Relaxed surfaces of Zr3S2P2 (Cmmm)

Miller indices refer to the conventional cell with roughly a = 7.4 Å, b = 10.3 Å, c = 3.7 Å. A slab's termination, or an adsorbate's site, needn't be the most stable one. Unless it was free, the lattice is the bulk crystal's, which may come from another functional.

A (010) slab (8 P, 8 S and 12 Zr atoms), relaxed in RPBE:
28
Lattice="3.7117 0 0 0 15.0001 0 0 0 25.4374" pbc="T T F"
S 1.856 5.752 7.515
S 1.856 9.248 7.515
Zr 0 7.5 7.827
P 0 0 9.721
P 0 3.636 9.963
P 0 11.364 9.963
Zr 1.856 5.457 10.18
Zr 1.856 9.543 10.18
Zr 1.856 1.809 10.266
P 0 7.5 10.312
Zr 1.856 13.191 10.266
S 1.856 1.763 12.719
Zr 0 3.676 12.719
S 1.856 5.535 12.719
S 1.856 9.465 12.719
Zr 0 11.324 12.719
S 1.856 13.237 12.719
P 0 7.5 15.125
Zr 1.856 1.809 15.171
Zr 1.856 13.191 15.171
Zr 1.856 5.457 15.258
Zr 1.856 9.543 15.258
P 0 3.636 15.475
P 0 11.364 15.475
P 0 0 15.717
Zr 0 7.5 17.61
S 1.856 5.752 17.923
S 1.856 9.248 17.923

A (010) slab with N added as an adsorbate (1 N, 16 P, 16 S and 24 Zr atoms), relaxed in RPBE with the first 34 atoms held:
57
Lattice="7.4233 0 0 0 15.0001 0 0 0 25.4374" pbc="T T F"
S 1.856 5.752 6.265
S 5.568 5.752 6.265
S 1.856 9.248 6.265
S 5.568 9.248 6.265
Zr 0 7.5 6.577
Zr 3.712 7.5 6.577
P 0 0 8.471
P 3.712 0 8.471
P 0 3.636 8.713
P 3.712 3.636 8.713
P 0 11.364 8.713
P 3.712 11.364 8.713
Zr 1.856 5.457 8.93
Zr 5.568 5.457 8.93
Zr 1.856 9.543 8.93
Zr 5.568 9.543 8.93
Zr 1.856 1.809 9.016
Zr 5.568 1.809 9.016
Zr 1.856 13.191 9.016
Zr 5.568 13.191 9.016
P 0 7.5 9.062
P 3.712 7.5 9.062
S 1.856 1.763 11.469
S 5.568 1.763 11.469
Zr 0 3.676 11.469
Zr 3.712 3.676 11.469
S 1.856 5.535 11.469
S 5.568 5.535 11.469
S 1.856 9.465 11.469
S 5.568 9.465 11.469
Zr 0 11.324 11.469
Zr 3.712 11.324 11.469
S 1.856 13.237 11.469
S 5.568 13.237 11.469
Zr 1.856 1.82 13.921
Zr 5.568 1.847 13.918
P 0.011 7.524 13.928
P 3.7 7.524 13.928
Zr 1.856 13.198 13.918
Zr 5.568 13.201 13.915
Zr 1.856 5.488 14.023
Zr 1.856 9.525 14.037
Zr 5.568 9.538 14.035
P 3.72 3.677 14.211
P 7.415 3.677 14.211
Zr 5.568 5.669 14.171
P 0 11.373 14.226
P 3.712 11.373 14.226
P 0.001 0.019 14.453
P 3.71 0.019 14.453
N 5.568 5.991 16.183
Zr 3.785 7.432 16.495
Zr 7.35 7.432 16.495
S 1.856 5.733 16.722
S 1.856 9.178 16.651
S 5.568 9.299 16.665
S 5.568 6.058 17.891

A (010) slab with N added as an adsorbate (1 N, 16 P, 16 S and 24 Zr atoms), relaxed in RPBE with the first 34 atoms held:
57
Lattice="7.4233 0 0 0 15.0001 0 0 0 25.4374" pbc="T T F"
S 1.856 5.752 6.265
S 5.568 5.752 6.265
S 1.856 9.248 6.265
S 5.568 9.248 6.265
Zr 0 7.5 6.577
Zr 3.712 7.5 6.577
P 0 0 8.471
P 3.712 0 8.471
P 0 3.636 8.713
P 3.712 3.636 8.713
P 0 11.364 8.713
P 3.712 11.364 8.713
Zr 1.856 5.457 8.93
Zr 5.568 5.457 8.93
Zr 1.856 9.543 8.93
Zr 5.568 9.543 8.93
Zr 1.856 1.809 9.016
Zr 5.568 1.809 9.016
Zr 1.856 13.191 9.016
Zr 5.568 13.191 9.016
P 0 7.5 9.062
P 3.712 7.5 9.062
S 1.856 1.763 11.469
S 5.568 1.763 11.469
Zr 0 3.676 11.469
Zr 3.712 3.676 11.469
S 1.856 5.535 11.469
S 5.568 5.535 11.469
S 1.856 9.465 11.469
S 5.568 9.465 11.469
Zr 0 11.324 11.469
Zr 3.712 11.324 11.469
S 1.856 13.237 11.469
S 5.568 13.237 11.469
Zr 1.932 1.879 13.917
Zr 5.491 1.879 13.917
P 0 7.501 13.874
P 3.712 7.497 13.876
Zr 1.838 5.464 14.009
Zr 5.585 5.464 14.009
Zr 1.878 9.506 14.013
Zr 5.546 9.506 14.013
Zr 1.774 13.21 14.017
Zr 5.649 13.21 14.017
P 0 11.223 14.106
P 0 3.636 14.207
P 3.712 3.699 14.229
P 3.712 11.408 14.229
P 3.712 -0.001 14.493
P 0 0.363 14.853
N 0 13.686 15.157
Zr 0 7.498 16.364
Zr 3.712 7.484 16.368
S 1.85 5.748 16.681
S 5.574 5.748 16.681
S 1.861 9.236 16.675
S 5.562 9.236 16.675

A (010) slab (16 P, 16 S and 24 Zr atoms), relaxed in RPBE with the first 34 atoms held:
56
Lattice="7.4233 0 0 0 15.0001 0 0 0 25.4374" pbc="T T F"
S 1.856 5.752 6.265
S 5.568 5.752 6.265
S 1.856 9.248 6.265
S 5.568 9.248 6.265
Zr 0 7.5 6.577
Zr 3.712 7.5 6.577
P 0 0 8.471
P 3.712 0 8.471
P 0 3.636 8.713
P 3.712 3.636 8.713
P 0 11.364 8.713
P 3.712 11.364 8.713
Zr 1.856 5.457 8.93
Zr 5.568 5.457 8.93
Zr 1.856 9.543 8.93
Zr 5.568 9.543 8.93
Zr 1.856 1.809 9.016
Zr 5.568 1.809 9.016
Zr 1.856 13.191 9.016
Zr 5.568 13.191 9.016
P 0 7.5 9.062
P 3.712 7.5 9.062
S 1.856 1.763 11.469
S 5.568 1.763 11.469
Zr 0 3.676 11.469
Zr 3.712 3.676 11.469
S 1.856 5.535 11.469
S 5.568 5.535 11.469
S 1.856 9.465 11.469
S 5.568 9.465 11.469
Zr 0 11.324 11.469
Zr 3.712 11.324 11.469
S 1.856 13.237 11.469
S 5.568 13.237 11.469
Zr 1.856 1.81 13.92
Zr 5.568 1.81 13.92
P 0 7.501 13.875
P 3.712 7.501 13.875
Zr 1.856 13.192 13.92
Zr 5.568 13.192 13.92
Zr 1.856 5.458 14.008
Zr 5.568 5.458 14.008
Zr 1.856 9.545 14.008
Zr 5.568 9.545 14.008
P 0 3.636 14.228
P 3.712 3.636 14.228
P 0 11.366 14.228
P 3.712 11.366 14.228
P 0 0.001 14.467
P 3.712 0.001 14.467
Zr 0 7.501 16.359
Zr 3.712 7.501 16.359
S 1.856 5.755 16.676
S 5.568 5.755 16.676
S 1.856 9.248 16.676
S 5.568 9.248 16.676
